Relaxed structures from a DFT study of interstitial H in amorphous In-Ga-Zn oxide (In:Ga:Zn = 5:1:3)

They can include metastable forms and reference structures, such as a clean host or a free molecule. Learned potentials proposed many of the starting structures, and made any amorphous part.

A periodic cell (Ga8HIn40O96Zn24, charge -1), relaxed in r2SCAN:
169
Lattice="13.0195 0 0 0 13.0195 0 0 0 13.0195" pbc="T T T"
O 5.504 0.564 0.075
In 12.838 6.299 0.107
O 10.811 10.431 0.108
O 0.519 8.42 0.204
In 1.297 1.078 0.301
In 2.722 8.898 0.331
O 9.503 2.287 0.548
O 11.065 7.2 0.522
In 8.925 7.277 0.531
In 11.604 2.657 0.598
O 6.94 7.965 0.6
In 3.931 12.264 0.604
O 12.247 0.463 0.671
In 7.88 3.679 0.715
O 3.941 5.154 0.802
O 2.454 10.868 0.871
In 2.047 4.207 0.998
Ga 6.239 9.632 0.977
O 5.882 3.141 1.131
In 5.152 6.904 1.082
O 0.56 2.752 1.434
In 11.791 9.06 1.405
Zn 9.027 0.587 1.485
Zn 9.327 10.759 1.52
O 4.703 8.929 1.764
O 7.392 10.815 1.796
Zn 5.711 1.201 1.941
O 0.61 5.755 1.99
O 9.64 8.892 2.018
O 2.383 0.63 2.067
O 11.02 3.736 2.377
Zn 12.076 12.658 2.408
O 2.13 8.586 2.51
O 8.848 6.209 2.608
Zn 1.596 10.631 2.565
O 12.685 10.786 2.57
O 10.101 12.322 2.567
O 4.827 12.472 2.627
O 7.52 0.645 2.694
In 4.718 4.096 2.661
O 7.895 3.858 2.777
O 5.602 5.959 2.836
O 2.69 3.59 2.916
Ga 1.585 1.978 3.28
Ga 9.616 4.431 3.344
Zn 0.892 7.376 3.256
In 12.55 4.685 3.438
O 12.058 8.271 3.418
In 6.539 11.678 3.518
O 0.092 0.765 3.589
O 5.379 2.274 3.571
In 10.053 7.593 3.623
Zn 7.261 5.782 3.667
In 3.827 9.108 3.674
Zn 3.233 12.726 3.783
In 7.496 2.189 4.077
O 2.639 10.908 4.194
O 10.829 5.63 4.286
O 0.602 3.25 4.445
O 5.571 10.081 4.444
Zn 9.572 12.194 4.41
In 12.361 10.158 4.576
O 2.769 1.316 4.833
O 0.845 6.166 4.779
O 9.168 3.296 4.852
O 4.176 4.431 5.022
In 2.143 4.543 5.034
O 4.204 7.633 5.146
O 7.745 12.352 5.127
Ga 12.771 0.578 5.336
O 10.422 10.611 5.253
O 9.135 7.839 5.448
O 10.851 0.548 5.535
In 4.581 2.375 5.504
O 0.846 9.129 5.521
O 6.943 5.566 5.56
O 0.052 11.836 5.826
Zn 4.995 5.983 5.932
Zn 10.348 2.347 6.041
O 6.647 2.374 5.955
Zn 10.75 5.718 6.211
Zn 0.526 7.414 6.295
In 5.263 9.061 6.25
In 1.857 10.672 6.476
O 11.464 3.911 6.626
O 0.408 1.589 6.746
In 7.764 3.95 6.714
Zn 7.974 6.899 6.765
In 10.211 8.869 6.843
O 3.221 12.222 6.8
Ga 7.308 12.091 6.918
In 10.881 12.01 7.016
O 1.502 4.39 7.064
O 11.664 7.216 7.078
In 2.331 0.95 7.275
Ga 0.038 3.335 7.294
O 6.258 10.614 7.339
O 3.83 2.342 7.427
O 9.172 5.388 7.363
O 6.326 7.702 7.376
O 3.545 9.553 7.434
O 9.206 2.552 7.599
O 11.543 10.109 7.648
O 8.918 11.735 7.766
O 6.366 0.293 7.915
O 4.466 5.45 7.864
Zn 4.468 11.309 7.965
O 1.258 7.512 8.122
O 8.861 8.234 8.324
Zn 7.695 1.626 8.429
In 2.191 5.595 8.639
O 11.922 12.752 8.634
O 6.814 3.475 8.685
In 10.345 4.04 8.662
Zn 7.158 9.35 8.662
O 1.34 10.613 8.721
In 4.706 3.551 8.919
O 12.297 3.117 9.013
In 12.282 7.162 9.144
In 5.414 6.921 9.157
In 2.59 8.833 9.197
O 1.689 0.692 9.326
In 12.286 10.82 9.401
Zn 5.577 0.147 9.745
O 5.564 8.92 9.738
H 8.152 10.159 9.722
Ga 8.61 11.796 9.725
O 8.678 0.632 9.753
O 0.36 5.565 9.752
O 7.343 6.301 9.802
O 4.183 11.691 9.832
In 12.563 1.226 9.861
O 2.823 4 9.945
O 10.475 6.081 9.854
O 3.372 6.924 9.864
Ga 8.949 7.21 9.871
O 4.713 1.801 10.291
O 12.072 8.855 10.398
In 2.142 11.768 10.427
O 9.4 3.621 10.476
O 10.276 11.224 10.504
In 7.375 4.398 10.583
O 6.838 11.928 10.62
In 2.622 1.995 10.741
Zn 5.441 10.434 10.84
Zn 0.277 4.121 10.981
O 5.266 4.577 11.025
O 2.31 9.652 11.16
O 0.051 11.531 11.271
O 11.133 1.231 11.408
Zn 10.309 9.477 11.386
In 9.087 1.638 11.466
O 0.63 2.223 11.453
O 9.1 8.063 11.496
Zn 10.222 5.048 11.613
In 3.481 5.614 11.627
Zn 0.399 9.57 11.683
O 7.274 2.709 11.871
O 2.625 0.049 12.033
In 11.163 12.303 12.2
In 5.152 2.592 12.272
O 1.473 5.308 12.292
O 11.846 4.437 12.409
O 3.944 7.497 12.513
Zn 6.949 12.335 12.529
O 8.526 5.335 12.623
O 3.067 2.696 12.735
O 5.468 10.8 12.769
O 8.864 12.733 12.762

A periodic cell (Ga8HIn40O96Zn24, charge -1), relaxed in HSE06:
169
Lattice="13.0195 0 0 0 13.0195 0 0 0 13.0195" pbc="T T T"
O 5.493 0.566 0.067
In 12.837 6.293 0.131
O 10.814 10.437 0.113
O 0.518 8.42 0.21
In 1.292 1.083 0.301
In 2.709 8.886 0.339
O 9.519 2.3 0.54
O 11.073 7.211 0.511
In 8.934 7.276 0.529
In 11.606 2.677 0.621
O 6.949 7.957 0.609
In 3.942 12.261 0.594
O 12.243 0.477 0.665
In 7.886 3.681 0.696
O 3.943 5.157 0.784
O 2.496 10.85 0.874
In 2.056 4.198 0.986
Ga 6.252 9.626 0.992
O 5.894 3.141 1.11
In 5.155 6.911 1.083
O 0.561 2.762 1.4
In 11.789 9.063 1.401
Zn 9.026 0.593 1.49
Zn 9.335 10.756 1.548
O 4.726 8.916 1.781
O 7.399 10.789 1.841
Zn 5.722 1.202 1.937
O 0.606 5.752 1.999
O 9.654 8.882 2.019
O 2.367 0.63 2.061
O 11.036 3.742 2.39
Zn 12.086 12.673 2.409
O 2.145 8.579 2.509
In 4.711 4.094 2.622
O 8.865 6.218 2.631
Zn 1.6 10.619 2.553
O 12.69 10.792 2.576
O 10.104 12.328 2.577
O 4.839 12.477 2.618
O 7.525 0.667 2.71
O 7.915 3.873 2.748
O 5.599 5.938 2.813
O 2.7 3.586 2.889
Ga 1.614 1.977 3.294
Ga 9.627 4.447 3.338
Zn 0.892 7.377 3.254
In 12.561 4.687 3.445
O 12.061 8.286 3.407
In 6.527 11.669 3.526
O 0.096 0.785 3.605
O 5.378 2.309 3.554
In 10.069 7.596 3.626
Zn 7.254 5.778 3.651
In 3.834 9.114 3.672
Zn 3.236 12.716 3.77
In 7.483 2.236 4.049
O 2.642 10.898 4.184
O 10.851 5.635 4.285
O 0.632 3.272 4.432
Zn 9.573 12.183 4.421
O 5.551 10.093 4.462
In 12.362 10.171 4.572
O 2.798 1.317 4.814
O 9.161 3.307 4.832
O 0.857 6.178 4.787
O 4.149 4.445 5.033
In 2.135 4.561 5.061
O 4.203 7.651 5.139
O 7.738 12.305 5.124
Ga 12.777 0.573 5.348
O 10.442 10.611 5.266
In 4.576 2.402 5.484
O 9.176 7.835 5.454
O 10.861 0.547 5.557
O 6.945 5.557 5.55
O 0.817 9.148 5.55
O 0.055 11.834 5.825
O 6.637 2.394 5.922
Zn 4.997 5.993 5.937
Zn 10.331 2.353 6.026
Zn 10.749 5.714 6.214
Zn 0.527 7.421 6.31
In 5.246 9.064 6.257
In 1.838 10.675 6.493
O 11.462 3.903 6.624
O 0.441 1.598 6.735
In 7.753 3.949 6.706
Zn 7.97 6.9 6.748
O 3.188 12.217 6.819
In 10.223 8.848 6.867
Ga 7.298 12.08 6.915
In 10.871 12.011 7.027
O 1.481 4.405 7.079
O 11.666 7.209 7.105
In 2.344 0.957 7.295
Ga 0.031 3.331 7.298
O 6.296 7.675 7.345
O 6.248 10.606 7.341
O 3.831 2.347 7.408
O 9.164 5.372 7.356
O 3.53 9.545 7.446
O 9.187 2.557 7.584
O 11.499 10.122 7.679
O 8.91 11.773 7.768
O 6.36 0.288 7.904
O 4.457 5.447 7.882
Zn 4.448 11.295 7.97
O 1.256 7.497 8.143
O 8.843 8.216 8.317
Zn 7.688 1.622 8.421
In 10.329 4.024 8.648
O 11.935 12.75 8.628
O 6.792 3.475 8.67
In 2.187 5.587 8.66
Zn 7.163 9.361 8.665
O 1.331 10.607 8.731
In 4.69 3.547 8.914
O 12.268 3.098 8.998
In 5.413 6.923 9.143
In 12.278 7.142 9.16
In 2.568 8.822 9.198
O 1.697 0.69 9.334
In 12.284 10.825 9.405
Zn 5.57 0.137 9.737
O 5.594 8.902 9.744
H 8.19 10.164 9.721
Ga 8.614 11.812 9.724
O 8.646 0.646 9.774
O 0.357 5.554 9.759
O 10.465 6.08 9.844
O 7.33 6.289 9.811
O 4.173 11.679 9.84
In 12.563 1.226 9.855
O 2.822 3.991 9.944
O 3.377 6.923 9.869
Ga 8.935 7.201 9.872
O 4.705 1.799 10.289
O 12.073 8.849 10.383
In 2.137 11.761 10.434
O 9.388 3.626 10.46
O 10.276 11.237 10.511
In 7.358 4.379 10.555
O 6.836 11.916 10.605
In 2.623 1.989 10.748
Zn 5.448 10.423 10.843
Zn 0.286 4.124 11.007
O 5.259 4.563 11.029
O 2.304 9.641 11.149
O 0.048 11.516 11.268
O 11.129 1.2 11.381
O 0.634 2.217 11.437
Zn 10.307 9.483 11.382
In 9.101 1.645 11.469
O 9.104 8.059 11.491
Zn 10.218 5.045 11.601
In 3.489 5.621 11.631
Zn 0.398 9.551 11.67
O 7.283 2.719 11.862
O 2.607 0.037 12.044
In 11.168 12.301 12.201
In 5.157 2.594 12.262
O 1.479 5.322 12.306
O 11.843 4.444 12.419
O 3.931 7.496 12.535
Zn 6.947 12.345 12.505
O 8.548 5.34 12.645
O 3.074 2.693 12.724
O 5.496 10.796 12.78
O 8.856 12.753 12.765

A periodic cell (Ga8In40O96Zn24), relaxed in r2SCAN:
168
Lattice="13.0195 0 0 0 13.0195 0 0 0 13.0195" pbc="T T T"
O 5.59 0.533 0.012
In 12.865 6.321 0.126
O 10.83 10.459 0.125
O 0.541 8.45 0.216
In 1.311 1.089 0.295
In 2.732 8.916 0.353
O 11.09 7.235 0.515
O 9.532 2.318 0.573
In 8.945 7.303 0.58
In 3.985 12.273 0.574
O 12.244 0.509 0.666
In 11.624 2.709 0.676
In 7.895 3.716 0.728
O 6.952 7.963 0.658
O 3.977 5.148 0.775
O 2.494 10.895 0.874
In 2.074 4.221 0.997
Ga 6.271 9.639 1.006
O 5.902 3.112 1.138
In 5.148 6.921 1.092
O 0.59 2.768 1.443
In 11.817 9.08 1.428
Zn 9.029 0.593 1.471
Zn 9.35 10.77 1.555
O 4.712 8.961 1.768
O 7.416 10.824 1.826
Zn 5.769 1.194 1.915
O 0.636 5.787 2.01
O 2.382 0.652 2.074
O 9.671 8.913 2.051
O 11.037 3.797 2.421
Zn 12.091 12.68 2.399
O 2.141 8.622 2.525
Zn 1.616 10.677 2.565
O 12.704 10.811 2.585
O 10.116 12.345 2.563
O 4.858 12.497 2.6
O 7.556 0.654 2.723
In 4.727 4.079 2.655
O 8.866 6.255 2.655
O 7.91 3.893 2.786
O 5.567 5.961 2.846
O 2.7 3.605 2.916
Ga 1.577 2.007 3.272
Zn 0.917 7.41 3.285
Ga 9.625 4.484 3.377
O 12.072 8.298 3.45
In 12.565 4.754 3.479
In 6.557 11.701 3.537
O 0.081 0.802 3.588
O 5.403 2.268 3.576
Zn 7.244 5.795 3.623
In 10.061 7.648 3.683
In 3.839 9.147 3.679
Zn 3.252 12.765 3.753
In 7.511 2.22 4.084
O 2.66 10.948 4.199
O 10.832 5.687 4.329
O 0.603 3.278 4.449
Zn 9.588 12.227 4.406
O 5.578 10.113 4.466
In 12.374 10.184 4.597
O 2.774 1.331 4.845
O 0.852 6.192 4.805
O 9.174 3.342 4.874
O 4.178 4.425 5.02
In 2.149 4.552 5.048
O 4.218 7.655 5.146
O 7.773 12.341 5.164
Ga 12.775 0.615 5.336
O 10.431 10.651 5.273
In 4.602 2.379 5.506
O 6.921 5.558 5.519
O 9.121 7.933 5.507
O 0.874 9.155 5.529
O 10.851 0.579 5.552
O 0.067 11.873 5.834
Zn 4.97 5.983 5.904
O 6.674 2.382 5.976
Zn 10.356 2.379 6.059
Zn 10.771 5.757 6.248
Zn 0.511 7.453 6.315
In 5.268 9.071 6.256
In 1.884 10.7 6.472
Zn 7.933 6.878 6.634
In 7.784 3.988 6.703
O 11.466 3.95 6.656
O 0.406 1.609 6.763
O 3.247 12.235 6.831
In 10.181 8.907 6.949
Ga 7.334 12.078 6.946
In 10.919 12.012 6.999
O 1.509 4.402 7.076
O 11.644 7.263 7.124
In 2.344 0.974 7.253
Ga 0.042 3.356 7.314
O 3.851 2.352 7.428
O 9.159 5.47 7.367
O 6.391 7.724 7.374
O 6.276 10.612 7.373
O 3.574 9.561 7.469
O 9.214 2.599 7.617
O 11.608 10.12 7.627
O 4.471 5.467 7.845
O 6.385 0.285 7.923
O 8.93 11.69 7.851
Zn 4.479 11.323 7.997
O 1.245 7.519 8.139
Zn 7.636 1.707 8.373
O 8.915 8.591 8.613
Zn 7.124 9.301 8.605
O 6.819 3.542 8.669
In 10.356 4.085 8.675
In 2.191 5.6 8.654
O 1.362 10.638 8.727
O 11.87 12.761 8.661
In 4.717 3.558 8.92
O 12.302 3.134 9.028
In 5.43 6.886 9.149
In 12.29 7.183 9.182
In 2.565 8.834 9.2
O 1.717 0.691 9.318
In 12.302 10.831 9.401
Ga 8.735 11.987 9.729
Zn 5.684 0.086 9.765
O 8.505 0.771 9.819
In 12.602 1.234 9.847
O 0.36 5.572 9.772
O 7.381 6.335 9.785
O 5.67 8.861 9.775
O 2.84 3.997 9.943
O 10.466 6.157 9.882
O 3.384 6.939 9.859
Ga 8.943 7.288 9.948
O 4.263 11.679 9.887
O 4.777 1.77 10.285
O 12.085 8.889 10.424
In 2.179 11.78 10.425
O 9.43 3.686 10.493
O 10.227 11.2 10.493
O 7.032 11.637 10.486
In 7.396 4.441 10.577
In 2.661 1.99 10.737
Zn 5.42 10.336 10.873
Zn 0.288 4.12 11.001
O 5.282 4.615 10.978
O 2.333 9.676 11.159
O 11.124 1.187 11.331
O 0.05 11.553 11.269
O 0.659 2.221 11.45
Zn 10.348 9.47 11.431
In 9.132 1.731 11.494
Zn 10.249 5.105 11.643
In 3.5 5.63 11.629
O 9.064 8.128 11.578
Zn 0.422 9.61 11.705
O 7.301 2.78 11.884
O 2.651 0.056 12.032
In 11.168 12.319 12.206
In 5.19 2.581 12.26
O 1.491 5.321 12.299
O 11.863 4.453 12.436
Zn 7.014 12.263 12.431
O 3.948 7.519 12.52
O 3.105 2.696 12.728
O 8.554 5.374 12.655
O 8.877 12.777 12.727
O 5.541 10.8 12.752

A periodic cell (Ga8HIn40O96Zn24, charge +1), relaxed in r2SCAN:
169
Lattice="13.0195 0 0 0 13.0195 0 0 0 13.0195" pbc="T T T"
O 5.505 0.552 0.06
O 10.843 10.46 0.096
In 12.812 6.305 0.163
In 1.281 1.109 0.254
O 0.541 8.439 0.262
O 9.523 2.298 0.528
O 12.203 0.526 0.594
O 11.076 7.23 0.624
In 8.929 7.3 0.575
O 6.915 7.982 0.56
In 3.885 12.296 0.596
In 11.592 2.734 0.719
In 7.877 3.7 0.748
O 3.935 5.201 0.718
In 2.651 8.786 0.729
Ga 6.207 9.636 0.94
O 2.46 10.833 0.888
In 2.042 4.241 0.999
In 5.156 6.906 1.011
O 5.856 3.152 1.15
O 0.571 2.76 1.446
In 11.786 9.102 1.443
Zn 9.069 0.62 1.478
Zn 9.33 10.796 1.478
O 7.353 10.915 1.665
O 4.695 8.931 1.791
Zn 5.708 1.232 1.934
O 2.364 0.599 2.017
O 0.62 5.798 2.042
O 9.609 8.951 2.04
Zn 12.073 12.685 2.346
O 11.001 3.794 2.451
O 10.108 12.341 2.543
Zn 1.608 10.813 2.619
O 12.699 10.825 2.584
O 4.848 12.495 2.602
O 7.532 0.673 2.667
In 4.716 4.101 2.684
O 8.82 6.266 2.654
O 2.111 8.633 2.739
O 7.899 3.874 2.804
O 5.584 5.965 2.778
O 2.698 3.598 2.882
Ga 1.558 2.01 3.23
Ga 9.589 4.488 3.411
Zn 0.83 7.413 3.378
O 0.076 0.796 3.539
In 12.527 4.763 3.508
O 12.02 8.319 3.464
In 6.588 11.738 3.494
O 5.396 2.272 3.592
Zn 7.213 5.82 3.663
In 10.009 7.664 3.673
In 3.886 9.176 3.75
Zn 3.302 12.826 3.784
In 7.511 2.188 4.098
O 2.713 11 4.201
O 10.791 5.697 4.34
O 0.589 3.272 4.42
O 5.682 10.108 4.396
Zn 9.628 12.242 4.406
In 12.359 10.188 4.604
O 2.755 1.382 4.808
O 9.151 3.33 4.912
O 0.813 6.165 4.856
O 4.165 4.441 4.988
In 2.13 4.53 5.044
O 4.356 7.658 5.138
O 7.8 12.424 5.114
Ga 12.777 0.635 5.295
O 10.429 10.661 5.289
O 10.865 0.579 5.538
In 4.603 2.398 5.519
O 9.126 7.915 5.525
O 0.879 9.176 5.514
O 6.934 5.586 5.559
O 0.09 11.892 5.788
Zn 4.978 5.968 5.913
O 6.666 2.398 5.978
Zn 10.333 2.354 6.088
In 5.432 9.078 6.218
Zn 10.757 5.756 6.264
Zn 0.526 7.488 6.336
In 1.939 10.767 6.372
O 0.379 1.625 6.737
O 11.429 3.938 6.661
In 7.777 3.971 6.728
Zn 7.959 6.891 6.722
O 3.256 12.335 6.803
Ga 7.389 12.128 6.901
In 10.214 8.885 6.952
In 10.976 12.013 7.001
O 1.515 4.357 7.073
O 11.67 7.24 7.142
In 2.323 1.044 7.236
O 3.638 9.68 7.205
Ga 0.012 3.365 7.308
O 6.354 10.648 7.285
O 3.852 2.395 7.431
O 9.151 5.431 7.401
O 6.461 7.792 7.487
O 11.651 10.101 7.611
O 9.214 2.517 7.687
O 6.346 0.302 7.837
O 4.498 5.481 7.829
O 8.995 11.886 7.834
Zn 4.577 11.427 7.878
O 1.324 7.538 8.116
Zn 7.644 1.655 8.407
In 2.171 5.594 8.63
O 8.943 8.507 8.571
O 12.041 12.696 8.614
O 6.822 3.517 8.701
In 10.338 4.07 8.705
Zn 7.107 9.383 8.706
O 1.513 10.625 8.723
In 4.71 3.6 8.93
O 12.282 3.131 9.027
In 2.839 8.834 8.969
In 5.421 6.89 9.169
In 12.315 7.179 9.189
O 1.726 0.744 9.297
In 12.433 10.768 9.366
O 5.095 8.936 9.581
Zn 5.698 0.28 9.706
O 0.344 5.542 9.728
Ga 8.71 11.811 9.721
In 12.571 1.228 9.807
O 4.392 11.807 9.813
O 2.814 4.016 9.946
O 10.468 6.088 9.888
O 7.349 6.378 9.872
O 3.356 6.868 9.863
Ga 8.972 7.262 9.936
O 7.894 0.477 10.063
O 7.35 10.677 10.145
O 4.725 1.852 10.306
In 2.274 11.862 10.303
O 12.165 8.866 10.439
O 10.315 11.189 10.438
O 9.375 3.596 10.5
In 7.371 4.445 10.607
In 2.611 2.044 10.728
Zn 5.489 10.39 10.775
Zn 0.23 4.126 10.994
O 5.258 4.652 10.994
O 2.458 9.533 11.029
O 10.948 1.037 11.122
O 0.18 11.471 11.246
O 0.578 2.204 11.437
H 3.123 8.913 11.423
Zn 10.361 9.47 11.379
In 8.992 1.612 11.479
Zn 10.196 5.038 11.64
In 3.43 5.645 11.611
O 9.16 8.066 11.579
Zn 0.526 9.568 11.728
O 7.253 2.775 11.916
O 2.63 0.046 11.996
In 11.238 12.275 12.131
In 5.14 2.618 12.282
O 1.425 5.32 12.302
O 11.823 4.442 12.447
O 3.805 7.626 12.516
O 3.039 2.703 12.732
O 8.526 5.358 12.665
O 5.521 10.826 12.677
O 8.806 12.728 12.756
Zn 6.962 12.247 12.871

A periodic cell (Ga8HIn40O96Zn24, charge +1), relaxed in HSE06:
169
Lattice="13.0195 0 0 0 13.0195 0 0 0 13.0195" pbc="T T T"
O 5.478 0.554 0.07
O 10.845 10.468 0.101
In 1.269 1.115 0.249
In 12.816 6.304 0.184
O 0.547 8.443 0.273
O 9.534 2.307 0.528
O 12.207 0.527 0.591
O 11.086 7.246 0.601
In 8.938 7.299 0.571
O 6.923 7.973 0.575
In 3.862 12.323 0.616
In 11.592 2.748 0.732
In 7.882 3.7 0.729
O 3.935 5.208 0.709
In 2.657 8.784 0.733
Ga 6.215 9.631 0.944
O 2.498 10.82 0.904
In 2.047 4.23 0.984
In 5.159 6.91 1.01
O 5.867 3.158 1.127
O 0.57 2.763 1.42
In 11.785 9.106 1.436
Zn 9.062 0.626 1.49
Zn 9.335 10.797 1.499
O 7.352 10.902 1.695
O 4.708 8.918 1.794
Zn 5.714 1.239 1.939
O 2.362 0.593 1.995
O 0.614 5.795 2.049
O 9.622 8.943 2.039
Zn 12.083 12.697 2.352
O 11.018 3.796 2.462
In 4.706 4.107 2.642
Zn 1.611 10.787 2.618
O 12.703 10.828 2.592
O 10.112 12.35 2.554
O 4.858 12.505 2.614
O 7.533 0.695 2.694
O 8.839 6.276 2.672
O 2.128 8.622 2.738
O 2.709 3.583 2.843
O 7.919 3.893 2.776
O 5.58 5.954 2.761
Ga 1.588 2.01 3.236
Ga 9.603 4.502 3.402
Zn 0.828 7.416 3.375
In 12.538 4.763 3.509
O 12.022 8.333 3.45
In 6.581 11.731 3.503
O 0.093 0.81 3.552
O 5.393 2.319 3.574
Zn 7.21 5.819 3.643
In 10.026 7.667 3.672
In 3.898 9.168 3.741
Zn 3.304 12.809 3.789
In 7.494 2.243 4.071
O 2.717 10.981 4.203
O 10.815 5.7 4.335
O 0.621 3.295 4.404
O 5.668 10.109 4.404
Zn 9.63 12.239 4.419
In 12.355 10.198 4.6
O 2.782 1.383 4.788
O 9.143 3.342 4.892
O 0.82 6.178 4.862
O 4.128 4.457 4.986
In 2.115 4.553 5.079
O 4.354 7.671 5.138
O 7.796 12.371 5.114
Ga 12.788 0.628 5.304
O 10.45 10.67 5.301
In 4.592 2.43 5.494
O 6.936 5.584 5.549
O 9.175 7.911 5.531
O 0.849 9.191 5.536
O 10.881 0.582 5.56
O 0.097 11.889 5.787
O 6.65 2.427 5.944
Zn 4.979 5.97 5.904
Zn 10.321 2.365 6.071
In 5.41 9.085 6.221
Zn 10.758 5.754 6.263
Zn 0.532 7.494 6.355
In 1.933 10.764 6.362
O 0.415 1.638 6.723
O 11.431 3.935 6.66
In 7.766 3.971 6.723
Zn 7.96 6.896 6.697
O 3.225 12.329 6.819
Ga 7.383 12.117 6.902
In 10.229 8.867 6.979
In 10.972 12.014 7.013
O 1.493 4.378 7.093
O 11.675 7.234 7.169
O 3.615 9.671 7.211
In 2.336 1.048 7.256
Ga 0.006 3.361 7.316
O 6.33 10.652 7.281
O 3.851 2.403 7.409
O 9.143 5.418 7.391
O 6.454 7.796 7.463
O 11.619 10.115 7.64
O 9.199 2.532 7.668
O 6.365 0.309 7.834
O 4.513 5.478 7.834
O 8.992 11.893 7.832
Zn 4.549 11.403 7.884
O 1.333 7.529 8.138
Zn 7.658 1.655 8.424
O 8.93 8.48 8.564
O 12.047 12.698 8.618
O 6.806 3.514 8.691
In 10.32 4.063 8.693
In 2.159 5.592 8.657
Zn 7.104 9.386 8.69
O 1.514 10.623 8.751
In 4.7 3.598 8.922
O 12.253 3.116 9.015
In 2.835 8.828 8.979
In 5.424 6.894 9.144
In 12.308 7.162 9.204
O 1.73 0.751 9.305
In 12.439 10.772 9.369
O 5.089 8.926 9.568
Zn 5.67 0.28 9.675
O 0.337 5.537 9.74
Ga 8.713 11.817 9.72
In 12.559 1.233 9.809
O 4.376 11.8 9.815
O 2.818 4.01 9.939
O 10.457 6.081 9.879
O 7.331 6.365 9.882
O 3.373 6.851 9.867
Ga 8.957 7.249 9.94
O 7.921 0.486 10.065
O 7.346 10.687 10.12
O 4.714 1.852 10.3
In 2.265 11.873 10.304
O 12.164 8.858 10.424
O 10.31 11.194 10.448
O 9.363 3.593 10.486
In 7.357 4.425 10.586
In 2.609 2.048 10.731
Zn 5.495 10.382 10.769
Zn 0.233 4.134 11.023
O 5.254 4.618 11.009
O 2.459 9.497 11.03
O 10.948 1.016 11.124
O 0.174 11.455 11.247
O 0.58 2.204 11.423
H 3.107 8.868 11.428
Zn 10.362 9.471 11.38
In 9.001 1.602 11.491
Zn 10.192 5.027 11.631
In 3.443 5.643 11.616
O 9.159 8.062 11.574
Zn 0.532 9.538 11.708
O 7.263 2.773 11.908
O 2.606 0.039 12.002
In 11.258 12.266 12.13
In 5.145 2.618 12.271
O 1.432 5.332 12.315
O 11.821 4.451 12.461
O 3.799 7.619 12.532
O 3.047 2.705 12.714
O 8.543 5.36 12.682
O 5.543 10.813 12.678
O 8.78 12.748 12.772
Zn 6.943 12.249 12.884
